Relaxed structures: amorphous SiO2/HfO2 with an oxide layer of 75% V and 25% Ra

Each slab has the added oxide between SiO2 below and HfO2 above. Learned potentials melted, quenched and relaxed it. DFT then relaxed only its middle, for up to 12 steps.

A slab (Hf24O113Ra2Si24V6), relaxed in r2SCAN:
169
Lattice="10.5 0 0 0 10.5 0 0 0 30" pbc="T T F"
O 8.543 4.627 5.242
O 1.223 1.496 5.273
O 0.797 4.043 5.266
O 10.306 6.548 5.264
O 5.775 4.204 5.503
O 3.434 2.932 5.557
O 0.224 9.252 5.602
Si 10.056 5 5.746
Si 1.808 2.898 5.882
Si 1.114 0.074 6.054
Si 7.151 4.893 6.066
O 6.842 6.506 6.098
O 2.092 7.518 6.094
Si 0.482 7.724 6.146
O 2.669 10.062 6.108
O 4.549 8.046 6.404
Si 4.738 3.371 6.46
Si 3.081 8.616 6.742
Si 5.918 7.465 7.035
O 5.706 2.26 7.23
O 0.391 0.531 7.422
O 10.038 4.964 7.377
O 1.788 3.089 7.519
O 7.397 4.171 7.513
O 6.677 8.809 7.517
O 8.363 1.619 7.607
O 4.088 4.281 7.656
O 0.072 7.45 7.722
Si 7.131 2.637 7.997
Si 9.507 0.617 8.23
O 5.611 6.534 8.327
O 2.691 8.867 8.307
O 8.942 9.605 8.335
Si 2.647 4.184 8.392
O 1.87 5.605 8.381
Si 0.286 5.98 8.402
Si 7.537 9.067 8.862
O 4.471 0.531 9.308
O 6.633 2.38 9.519
Si 3.555 9.658 9.516
O 10 1.054 9.667
O 6.952 10.335 9.653
Si 5.655 7.275 9.778
O 2.879 3.716 9.901
O 10.268 5.641 9.946
O 7.226 7.804 9.858
O 4.654 8.547 9.948
Si 5.895 0.982 9.986
O 2.515 10.166 10.653
O 5.118 6.22 10.824
O 9.968 3.145 11.02
Si 9.898 1.543 11.168
Si 10.329 4.692 11.312
Si 2.74 3.747 11.511
O 5.865 1.16 11.609
O 8.53 1.012 11.816
Si 2.18 0.66 11.906
O 2.765 2.168 11.902
O 1.381 4.611 11.854
O 0.58 0.844 12.02
O 4.031 4.407 12.244
O 7.357 3.259 12.324
Si 4.993 5.72 12.342
Si 7.19 1.673 12.412
O 9.203 5.154 12.429
O 6.541 5.603 12.789
Si 7.781 4.615 13.082
O 2.725 10.379 13.214
O 4.328 6.78 13.374
O 7.125 1.262 13.967
O 5.193 9.9 14.178
Si 3.598 9.871 14.449
O 7.735 4.404 14.701
O 1.278 3.301 14.868
O 3.291 8.338 14.981
V 6.629 10.478 15.03
O 7.756 9.333 15.114
O 3.558 5.008 15.168
V 4.2 6.558 15.185
O 0.84 5.954 15.377
O 5.902 6.393 15.582
V 1.779 4.626 15.691
O 3.197 0.035 15.857
V 6.92 5.033 16.194
O 6.463 0.807 16.543
O 8.812 2.13 16.539
Ra 9.827 7.706 16.605
O 3.563 7.027 16.781
Ra 1.006 1.474 16.916
V 3.38 8.84 16.907
O 8.15 5.627 17.075
O 5.905 4.18 17.234
O 1.758 4.168 17.346
O 4.913 9.273 17.422
O 1.806 9.215 17.53
V 7.9 1.255 17.552
O 8.857 10.302 17.654
O 7.699 2.532 18.852
O 0.083 2.984 19.194
O 3.519 3.013 19.163
O 3.551 5.523 19.247
O 7.1 8.205 19.235
O 10.445 8.261 19.239
O 3.499 0.238 19.339
O 6.965 0.218 19.299
O 10.494 5.513 19.256
O 3.506 8.244 19.259
O 0.173 0.277 19.402
Hf 5.164 4.309 19.378
Hf 1.812 4.224 19.491
O 7.069 5.218 19.456
Hf 8.901 4.204 19.616
Hf 5.284 9.414 19.573
Hf 1.782 9.441 19.689
Hf 8.766 9.445 19.667
Hf 3.594 1.638 20.743
O 5.477 2.776 20.684
Hf 7.113 1.593 20.797
Hf 0.118 1.668 20.83
Hf 3.532 6.848 20.794
Hf 7.046 6.807 20.785
Hf 0.02 6.855 20.804
O 1.841 2.778 20.992
O 5.307 7.979 21.012
O 8.812 2.806 21.09
O 1.756 7.99 21.081
O 8.772 7.973 21.111
O 5.313 0.249 21.237
O 8.786 0.236 21.235
O 1.795 5.474 21.194
O 5.229 5.459 21.193
O 1.841 0.261 21.302
O 8.854 5.466 21.259
O 0.05 1.379 22.92
O 3.556 1.376 22.915
O 7.061 1.376 22.915
O 0.059 6.631 22.929
O 3.565 6.631 22.92
O 7.06 6.629 22.924
O 0.057 4.105 23.118
O 3.56 4.102 23.106
O 7.059 4.101 23.115
O 7.059 9.348 23.116
O 0.055 9.351 23.121
O 3.556 9.351 23.114
Hf 1.81 5.221 23.404
Hf 5.31 5.22 23.403
Hf 8.807 5.221 23.41
Hf 1.806 10.468 23.403
Hf 5.308 10.464 23.397
Hf 8.806 10.468 23.404
Hf 0.056 2.633 24.505
Hf 3.558 2.633 24.497
Hf 7.056 2.628 24.501
Hf 0.057 7.884 24.514
Hf 3.558 7.882 24.507
Hf 7.057 7.881 24.511
O 1.805 1.341 24.871
O 5.308 1.337 24.866
O 8.803 1.338 24.878
O 1.811 3.781 24.926
O 5.305 3.779 24.927
O 8.805 3.78 24.934
O 1.816 6.589 24.879
O 5.309 6.586 24.88
O 8.806 6.588 24.886
O 1.807 9.032 24.934
O 5.307 9.03 24.93
O 8.805 9.032 24.939

A slab (Hf24O113Ra2Si24V6), relaxed in r2SCAN:
169
Lattice="10.5 0 0 0 10.5 0 0 0 30" pbc="T T F"
O 5.078 5.465 5.327
O 4.267 8.167 5.273
O 4.216 2.88 5.402
O 3.462 0.288 5.516
O 9.48 2.924 5.713
O 1.594 2.156 5.796
O 6.843 3.628 5.766
O 1.657 8.867 5.912
Si 5.261 3.991 6.027
Si 5.203 6.975 5.952
Si 3.259 9.254 6.024
O 10.28 0.239 6.149
Si 3.172 1.799 6.073
O 6.788 7.422 6.055
O 8.656 5.58 6.236
Si 0.085 1.847 6.345
Si 8.335 3.964 6.34
O 9.494 8.159 6.285
Si 0.212 9.227 6.636
Si 8.275 7.118 6.717
O 4.516 6.729 7.392
O 4.916 3.97 7.639
O 3.715 9.208 7.594
O 3.427 1.845 7.684
O 0.013 2.103 7.946
O 8.313 3.641 7.921
O 8.092 7.309 8.337
O 0.502 9.185 8.254
Si 3.869 7.798 8.392
Si 4.4 2.756 8.612
Si 9.313 2.744 8.815
O 2.362 7.375 8.82
O 5.733 1.923 9.007
Si 0.955 7.964 9.227
O 8.386 1.502 9.307
O 10.386 6.73 9.285
Si 8.84 6.98 9.763
O 4.606 8.03 9.84
O 3.595 3.314 9.884
Si 6.97 1.832 9.997
O 9.882 3.554 10.076
O 8.062 5.761 10.475
O 7.057 3.267 10.698
O 1.123 8.618 10.682
O 6.646 0.557 10.905
O 9.044 8.19 10.891
O 1.444 2.783 11.416
Si 3.01 3.086 11.375
Si 7.201 4.716 11.381
Si 4.563 8.285 11.45
Si 10.411 3.268 11.587
O 5.717 5.31 11.563
Si 10.408 8.614 11.731
O 6.092 8.693 11.914
O 3.658 9.586 11.894
O 3.689 1.741 11.961
O 9.532 2.009 12.18
Si 6.632 10.182 12.219
O 3.356 4.39 12.266
O 4.029 7.01 12.3
O 10.448 10.085 12.399
O 10.342 4.559 12.514
Si 4.505 5.482 12.609
Si 3.87 0.402 12.813
O 7.785 4.412 12.837
O 0.275 7.571 12.889
Si 9.426 0.65 13.028
O 8.011 10.322 13.005
O 5.515 0.417 13.198
V 9.1 5.155 13.798
O 8.464 6.667 14.014
O 4.94 5.227 14.176
O 3.332 0.493 14.33
Si 0.77 7.392 14.402
O 9.655 0.961 14.613
O 2.282 7.977 14.562
O 7.009 1.988 14.785
O 0.476 5.837 14.758
O 4.94 8.977 14.84
O 9.032 4.365 15.235
Hf 5.321 0.693 15.355
O 10.316 8.247 15.462
V 8.186 1.246 15.676
O 2.838 4.42 15.741
V 4.437 4.352 15.702
V 3.482 8.751 15.668
O 4.692 2.595 15.846
Ra 6.961 7.438 16.122
O 7.101 10.426 16.139
Ra 1.877 1.925 16.503
V 0.012 5.357 16.556
O 1.877 9.589 16.58
O 3.835 7.504 16.657
O 8.552 2.289 16.914
O 4.312 10.273 16.883
V 0.337 9.023 16.953
O 5.035 5.254 17.06
O 1.213 6.248 17.19
O 9.787 10.316 17.191
O 0.077 3.802 17.303
O 9.167 6.202 17.298
Hf 4.038 6.397 18.609
O 5.456 8.168 18.641
O 0.248 8.438 18.577
O 2.77 0.879 18.829
Hf 9.124 2.924 18.822
O 7.819 4.596 18.936
O 2.828 4.895 18.901
Hf 4.009 9.785 18.916
O 7.952 1.105 19.032
O 2.88 8.116 18.967
O 8.206 8.182 19.035
O 0.002 1.496 19.306
Hf 9.186 6.187 19.358
Hf 9.299 10.038 19.364
O 10.258 4.362 19.764
O 5.441 6.121 20.065
O 5.533 2.854 20.219
O 5.509 10.12 20.213
Hf 6.643 8.165 20.292
Hf 1.635 1.083 20.436
Hf 1.621 4.803 20.446
Hf 6.662 1.269 20.536
Hf 6.566 4.503 20.503
O 0.263 6.621 20.49
Hf 1.52 8.176 20.482
O 0.282 9.87 20.68
O 2.328 2.927 20.94
O 8.059 2.897 20.94
O 7.883 6.409 20.921
O 2.844 9.873 20.916
O 7.963 9.873 20.95
O 2.75 6.488 21.003
O 1.547 1.169 22.595
O 6.797 1.165 22.595
O 1.547 4.666 22.596
O 6.795 4.668 22.597
O 1.547 8.168 22.594
O 6.797 8.163 22.594
O 4.075 1.168 22.796
O 9.327 1.164 22.795
O 4.075 4.67 22.795
O 9.325 4.662 22.796
O 4.076 8.168 22.793
O 9.326 8.165 22.792
Hf 2.965 2.918 23.079
Hf 8.214 2.913 23.081
Hf 2.964 6.419 23.08
Hf 8.215 6.414 23.079
Hf 2.964 9.917 23.08
Hf 8.215 9.916 23.079
Hf 0.303 1.163 24.182
Hf 5.55 1.166 24.182
Hf 0.301 4.662 24.182
Hf 5.55 4.668 24.183
Hf 0.3 8.164 24.181
Hf 5.552 8.166 24.181
O 1.598 2.915 24.553
O 4.404 2.92 24.608
O 6.845 2.915 24.551
O 9.657 2.913 24.607
O 1.598 6.417 24.553
O 4.407 6.42 24.607
O 6.849 6.419 24.554
O 9.658 6.414 24.604
O 1.598 9.915 24.553
O 4.406 9.916 24.606
O 6.847 9.918 24.551
O 9.657 9.914 24.606

A slab (Hf24O113Ra2Si24V6), relaxed in r2SCAN:
169
Lattice="10.5 0 0 0 10.5 0 0 0 30" pbc="T T F"
O 6.141 0.869 5.185
O 4.824 8.987 5.306
O 6.362 3.542 5.412
O 5.346 5.989 5.364
O 8.602 1.873 5.472
O 3.577 0.885 5.806
Si 7.016 2.098 5.812
Si 4.957 0.007 5.913
O 0.947 1.643 5.946
O 10.083 3.88 5.935
O 1.465 5.712 6.04
O 9.335 6.486 5.996
Si 5.143 7.518 5.973
Si 9.977 2.309 6.281
Si 5.979 4.816 6.342
Si 10.425 5.354 6.492
O 6.708 7.78 6.454
Si 2.174 0.802 6.626
O 1.809 9.721 6.598
O 3.753 7.246 6.837
Si 7.979 6.825 6.872
O 7.331 5.355 7.061
Si 2.366 6.455 7.191
O 6.782 2.084 7.425
O 5.356 10.391 7.511
O 5.014 4.557 7.622
O 1.222 7.476 7.736
O 9.706 1.882 7.828
Si 1.21 9.049 7.946
O 10.347 5.186 8.107
O 2.41 1.189 8.222
O 8.545 7.534 8.191
O 10.334 9.829 8.221
Si 6.513 0.741 8.282
O 2.702 5.34 8.318
O 7.905 10.429 8.301
Si 9.359 0.531 8.662
Si 4.13 4.897 8.939
O 2.116 9.35 9.213
Si 2.408 0.39 9.649
Si 0.257 5.001 9.668
O 6.088 1.332 9.757
Si 8.731 7.159 9.794
O 4.639 6.133 9.877
O 3.686 3.739 10.004
O 10.499 3.466 10.101
O 9.26 0.892 10.206
O 7.413 6.322 10.245
O 9.84 6.12 10.305
O 1.299 1.194 10.481
O 1.629 5.335 10.468
O 9.255 8.46 10.631
O 3.504 10.456 10.759
O 6.473 3.824 10.874
Si 6.242 2.206 11.143
Si 0.689 2.495 11.208
Si 2.708 4.369 11.187
Si 7.005 5.285 11.443
Si 4.442 6.487 11.481
O 3.773 7.94 11.642
O 1.277 9.054 11.749
Si 8.987 1.033 11.792
Si 2.903 9.305 11.808
O 7.512 1.615 11.969
O 1.931 3.207 11.971
Si 10.147 8.81 11.981
O 4.964 1.972 12.133
O 3.499 5.351 12.173
O 5.866 6.202 12.189
O 10.076 2.126 12.307
O 8.183 4.948 12.499
O 9.393 10.159 12.518
O 10.038 7.722 13.146
O 3.295 10.014 13.203
V 4.569 0.768 13.436
O 5.894 10.465 13.707
V 8.642 4.662 14.199
O 10.355 4.933 14.58
Hf 0.409 6.882 14.687
O 8.195 3.254 14.768
O 2.378 7.155 14.914
O 3.989 1.437 14.954
O 7.813 5.903 15.077
O 5.076 7.073 15.486
O 7.371 8.603 15.69
O 1.488 0.522 15.777
V 6.807 7.125 15.968
V 3.546 7.605 16.109
V 3.042 0.526 16.215
O 10.288 7.446 16.315
O 3.607 9.324 16.388
Ra 0.963 3.78 17.104
Ra 9.434 9.872 17.069
O 3.193 6.858 17.531
O 3.193 1.403 17.614
O 6.862 6.877 17.607
O 10.109 1.776 17.862
O 1.398 5.571 19.349
O 4.541 3.133 19.407
O 8.678 8.126 19.438
O 1.473 0.386 19.538
O 1.497 2.904 19.537
O 8.569 5.585 19.473
O 5.015 5.757 19.52
O 4.998 8.248 19.504
O 8.335 0.299 19.561
O 5.528 0.733 19.597
O 1.481 8.097 19.577
Hf 10.257 1.555 19.8
Hf 3.205 1.693 19.773
O 8.258 2.671 19.755
Hf 6.789 6.753 19.755
Hf 3.279 6.876 19.768
Hf 10.273 6.774 19.894
V 6.975 1.329 20.285
Hf 4.903 4.234 20.964
Hf 8.495 4.208 21.04
Hf 1.557 9.498 21.009
Hf 5.065 9.467 21.047
O 3.401 0.11 21.08
Hf 1.484 4.241 21.064
Hf 8.598 9.345 21.062
O 6.752 5.26 21.213
O 3.185 5.408 21.209
O 10.236 0.02 21.268
O 10.255 5.356 21.343
O 6.81 8.035 21.418
O 6.569 2.674 21.482
O 3.171 2.824 21.535
O 10.259 2.841 21.475
O 10.242 8.011 21.526
O 3.313 8.105 21.468
O 6.896 0.1 21.558
O 1.499 3.938 23.175
O 4.992 3.941 23.173
O 8.5 3.938 23.172
O 1.498 9.187 23.17
O 4.992 9.19 23.169
O 8.5 9.188 23.167
O 1.502 1.411 23.364
O 5 1.415 23.363
O 8.502 1.413 23.365
O 1.503 6.66 23.365
O 5 6.664 23.364
O 8.502 6.662 23.359
Hf 3.25 2.532 23.657
Hf 6.752 2.53 23.656
Hf 10.252 2.529 23.657
Hf 3.25 7.781 23.656
Hf 6.752 7.779 23.651
Hf 10.253 7.779 23.652
Hf 1.502 5.194 24.759
Hf 5 5.197 24.756
Hf 8.503 5.196 24.752
Hf 1.501 10.443 24.754
Hf 5 10.446 24.754
Hf 8.502 10.442 24.752
O 3.25 3.904 25.129
O 6.75 3.905 25.124
O 10.252 3.902 25.127
O 3.248 9.154 25.125
O 6.751 9.153 25.119
O 10.25 9.151 25.122
O 3.252 1.096 25.183
O 6.751 1.094 25.182
O 10.252 1.092 25.184
O 3.253 6.347 25.186
O 6.754 6.345 25.179
O 10.25 6.345 25.181

A slab (Hf24O113Ra2Si24V6), relaxed in r2SCAN:
169
Lattice="10.5 0 0 0 10.5 0 0 0 30" pbc="T T F"
O 1.266 4.502 5.239
O 0.423 7.21 5.348
O 9.204 5.132 5.416
O 2.024 1.841 5.564
O 6.231 4.824 5.604
O 1.295 9.807 5.632
O 7.524 7.031 5.673
Si 0.225 5.643 5.803
O 9.134 9.117 5.787
O 6.347 9.361 5.754
O 3.734 3.728 5.948
Si 7.704 5.474 6.01
Si 2.143 3.384 6.068
Si 0.193 8.676 6.072
Si 7.675 8.526 6.234
O 3.873 10.435 6.156
Si 2.305 0.413 6.298
Si 4.957 4.532 6.632
Si 5.14 9.681 6.829
O 4.251 5.845 7.271
O 0.579 5.734 7.397
O 1.551 3.405 7.61
O 7.866 5.01 7.559
O 4.654 8.32 7.568
O 0.396 8.59 7.664
O 5.615 3.677 7.849
O 2.048 0.667 7.881
O 7.579 8.41 7.86
O 5.914 10.472 8.031
O 7.849 2.363 8.298
Si 7.139 3.821 8.378
Si 4.088 7.032 8.358
Si 1.022 4.642 8.522
O 2.556 7.418 8.709
Si 7.001 9.549 8.854
Si 1.189 8.236 9.012
O 8.181 0.03 9.421
O 10.277 4.027 9.353
Si 1.975 0.566 9.472
O 2.178 5.151 9.457
O 4.804 6.513 9.724
O 0.636 1.384 9.79
Si 7.951 1.604 9.754
O 1.705 9.533 9.826
O 6.779 4.111 9.973
O 4.147 3.694 10.115
O 6.309 8.855 10.144
O 0.298 7.472 10.184
O 3.269 1.105 10.278
O 6.436 1.721 10.349
Si 0.101 2.777 10.347
Si 5.605 3.127 10.664
Si 2.748 4.311 10.703
O 9.077 2.285 10.758
O 1.488 3.339 11.104
Si 4.636 6.247 11.315
Si 5.716 9.013 11.636
O 3.232 5.507 11.721
Si 3.987 1.131 11.752
Si 0.064 7.355 11.81
O 4.836 10.29 11.87
O 4.905 2.465 12.038
O 5.732 5.205 11.986
O 4.845 7.69 12.003
O 8.891 7.294 12.099
O 0.587 5.982 12.465
O 0.547 8.657 12.677
O 6.958 9.14 12.707
O 2.856 1.062 12.873
V 7.875 7.837 13.383
O 1.577 3.427 13.595
Si 6.172 5.136 13.563
O 7.514 4.251 13.729
O 6.702 6.667 13.901
V 2.056 1.899 14.205
Hf 0.999 5.174 14.284
V 1.097 8.81 14.421
O 2.598 9.278 14.44
O 5.001 4.629 14.524
O 0.725 1.069 14.663
O 8.737 8.31 14.7
O 1.127 7.153 14.845
O 9.809 4.503 15.063
Si 8.269 4.057 15.159
O 2.931 2.287 15.633
O 7.872 2.642 15.758
O 2.249 4.926 15.885
O 0.336 9.41 15.95
Hf 4.045 4.076 16.171
O 7.579 10.39 16.245
O 7.609 5.128 16.267
O 4.895 10.272 16.341
Hf 9.007 9.234 16.712
Hf 6.877 1.538 17.06
O 5.041 2.516 17.264
O 4.718 5.438 17.374
O 8.681 7.357 17.389
Ra 1.063 1.419 17.554
Ra 1.251 6.982 17.604
O 3.674 8.181 17.675
V 8.108 5.825 17.757
V 4.706 9.572 17.761
O 8.652 1.436 18.1
O 9.446 5.051 18.449
O 6.096 8.45 18.351
O 9.947 9.678 18.443
O 3.369 0.133 18.703
O 6 0.345 18.715
Hf 4.813 6.788 18.831
O 6.785 5.78 18.853
O 6.88 2.793 19.057
O 2.841 3.003 19.094
O 2.979 6.045 19.19
Hf 4.581 1.895 19.261
V 8.537 2.004 19.724
O 10.164 2.662 19.702
O 1.28 8.363 20.178
Hf 6.392 9.486 20.301
Hf 3.084 4.531 20.381
O 4.6 8.463 20.372
O 8.172 8.623 20.447
Hf 10.058 9.407 20.404
Hf 6.564 4.391 20.477
Hf 9.84 4.527 20.505
Hf 2.846 9.601 20.477
O 8.343 0.603 20.743
O 4.838 3.3 20.651
O 4.922 5.755 20.771
O 1.198 0.339 20.867
O 4.701 0.535 20.923
O 1.165 5.232 20.854
O 8.274 5.707 20.936
O 8.199 3.242 21.016
O 6.494 4.549 22.541
O 2.991 4.557 22.538
O 9.991 4.552 22.538
O 2.986 9.803 22.537
O 6.492 9.8 22.543
O 9.982 9.803 22.541
O 2.991 1.827 22.739
O 6.491 1.824 22.746
O 9.989 1.828 22.742
O 2.989 7.08 22.723
O 6.488 7.074 22.731
O 9.986 7.077 22.727
Hf 1.238 0.713 23.027
Hf 4.739 0.713 23.033
Hf 8.24 0.711 23.034
Hf 1.237 5.962 23.016
Hf 4.737 5.96 23.021
Hf 8.238 5.958 23.021
Hf 2.991 3.299 24.123
Hf 6.493 3.295 24.128
Hf 9.993 3.299 24.126
Hf 2.987 8.544 24.117
Hf 6.489 8.541 24.121
Hf 9.987 8.542 24.12
O 1.24 4.588 24.489
O 4.738 4.587 24.493
O 8.243 4.586 24.496
O 1.239 7.392 24.543
O 4.735 7.392 24.547
O 8.238 7.39 24.548
O 1.234 9.833 24.492
O 4.734 9.831 24.495
O 8.236 9.83 24.501
O 1.242 2.147 24.555
O 4.74 2.147 24.56
O 8.242 2.145 24.562

A slab (Hf24O113Ra2Si24V6), relaxed in r2SCAN:
169
Lattice="10.5 0 0 0 10.5 0 0 0 30" pbc="T T F"
O 4.432 2.27 5.123
O 1.666 3.479 5.24
O 6.175 0.134 5.408
O 7.003 2.709 5.541
O 9.395 3.806 5.467
O 8.606 9.774 5.792
Si 5.783 1.675 5.85
Si 3.135 2.977 5.856
O 7.207 5.324 6.083
O 6.801 7.912 6.065
O 0.163 8.031 6.115
Si 0.353 3.848 6.191
Si 7.929 3.869 6.194
Si 7.053 9.508 6.234
O 0.58 0.2 6.348
O 3.737 4.37 6.421
Si 10.016 9.482 6.531
O 2.503 6.864 6.568
O 0.433 5.36 6.808
O 2.725 1.775 6.861
Si 6.63 6.561 6.97
Si 0.928 6.899 7.021
Si 3.577 5.791 7.167
O 0.365 2.667 7.338
O 5.041 6.431 7.258
Si 1.262 1.297 7.351
O 5.627 1.62 7.484
O 8.175 3.65 7.78
O 6.676 9.743 7.807
O 9.646 9.429 8.1
O 7.392 6.573 8.415
Si 6.426 0.661 8.542
O 2.892 5.455 8.598
O 0.65 7.372 8.576
O 1.536 0.612 8.78
O 7.923 1.244 8.805
Si 8.248 2.788 9.137
Si 10.224 8.496 9.28
O 5.583 0.507 9.918
O 9.664 2.961 9.924
Si 8.065 6.609 9.904
Si 3.379 5.637 10.14
O 8.975 7.909 10.058
O 7.04 3.195 10.183
O 4.985 5.436 10.219
O 3.155 9.89 10.157
Si 1.649 10.449 10.196
O 9.001 5.352 10.336
O 0.583 9.275 10.386
O 3.095 7.134 10.747
Si 4.487 10.385 10.923
Si 9.622 4.069 11.134
O 2.775 4.509 11.12
O 6.974 6.801 11.06
O 1.416 1.032 11.359
Si 5.788 5.862 11.569
O 4.994 8.999 11.578
Si 7.056 3.259 11.81
O 0.435 4.388 11.975
Si 3.924 7.83 11.979
O 3.924 0.908 12.068
O 8.604 3.434 12.237
O 6.307 4.577 12.345
Si 1.963 4.273 12.507
Si 2.415 1.236 12.611
O 6.271 2.085 12.586
O 4.845 6.659 12.606
O 2.304 2.765 13.084
O 2.911 8.428 13.053
O 2.361 5.208 13.741
O 1.927 0.225 13.786
V 5.633 2.388 14.248
Si 2.169 9.185 14.245
O 0.874 8.28 14.597
O 4.818 3.822 14.694
O 4.49 1.176 14.823
O 6.968 2.311 15.127
Hf 3.121 4.573 15.535
O 8.731 7.406 15.538
O 2.998 9.268 15.639
O 9.663 10 15.726
V 10.106 8.453 15.812
O 1.238 4.001 16.069
V 3.993 0.167 16.205
O 4.002 5.954 16.523
O 6.915 5.87 16.761
O 5.329 9.946 16.75
Ra 7.717 0.65 17.046
O 9.509 5.35 17.135
V 8.261 6.718 17.145
V 0.079 3.993 17.313
O 3.71 3.553 17.396
O 10.461 8.027 17.436
O 3.253 0.901 17.499
O 9.885 2.46 17.607
Hf 5.377 4.801 17.705
O 6.643 3.255 17.798
O 7.645 8.199 17.834
Ra 3.365 8.113 18.359
O 0.871 4.113 18.806
Hf 3.442 2.543 19.182
O 5.522 6.385 19.178
O 8.597 6.534 19.326
O 1.448 6.582 19.385
O 5.518 9.213 19.412
O 5.147 1.429 19.452
O 8.406 1.165 19.621
O 1.59 1.664 19.576
O 8.585 3.747 19.593
O 5.051 3.943 19.556
Hf 10.401 7.764 19.557
Hf 10.211 2.516 19.791
Hf 6.779 2.797 19.791
Hf 6.98 8.022 19.842
O 0.954 9.367 19.765
O 8.867 9.188 20.255
O 2.967 4.02 20.575
Hf 5.027 0.009 20.933
Hf 1.6 5.34 20.939
O 3.346 9.464 20.877
Hf 1.781 0.176 20.988
Hf 8.63 5.21 20.976
Hf 5.039 5.422 20.964
V 8.334 0.132 21.114
O 10.423 4.044 21.206
O 6.802 4.219 21.261
O 10.17 1.088 21.392
O 3.421 1.438 21.417
O 6.795 6.722 21.426
O 10.247 6.713 21.395
O 6.896 9.531 21.413
O 6.898 1.422 21.467
O 3.356 6.489 21.451
O 1.573 0.226 23.082
O 5.074 0.23 23.082
O 8.58 0.226 23.083
O 1.571 5.476 23.083
O 5.071 5.479 23.081
O 8.58 5.478 23.083
O 1.572 2.755 23.278
O 5.069 2.757 23.275
O 8.57 2.755 23.28
O 1.569 8.004 23.282
O 5.068 8.006 23.278
O 8.566 8.004 23.281
Hf 3.32 1.643 23.565
Hf 6.819 1.645 23.567
Hf 10.321 1.641 23.566
Hf 3.318 6.894 23.567
Hf 6.817 6.893 23.569
Hf 10.318 6.891 23.569
Hf 1.572 4.228 24.667
Hf 5.069 4.229 24.666
Hf 8.573 4.228 24.667
Hf 1.57 9.479 24.668
Hf 5.069 9.479 24.667
Hf 8.57 9.478 24.667
O 3.319 0.274 25.038
O 6.821 0.273 25.037
O 10.321 0.272 25.04
O 3.319 5.524 25.04
O 6.821 5.522 25.037
O 10.322 5.523 25.042
O 3.322 3.082 25.092
O 6.818 3.083 25.091
O 10.321 3.082 25.09
O 3.32 8.334 25.093
O 6.815 8.332 25.095
O 10.317 8.332 25.092
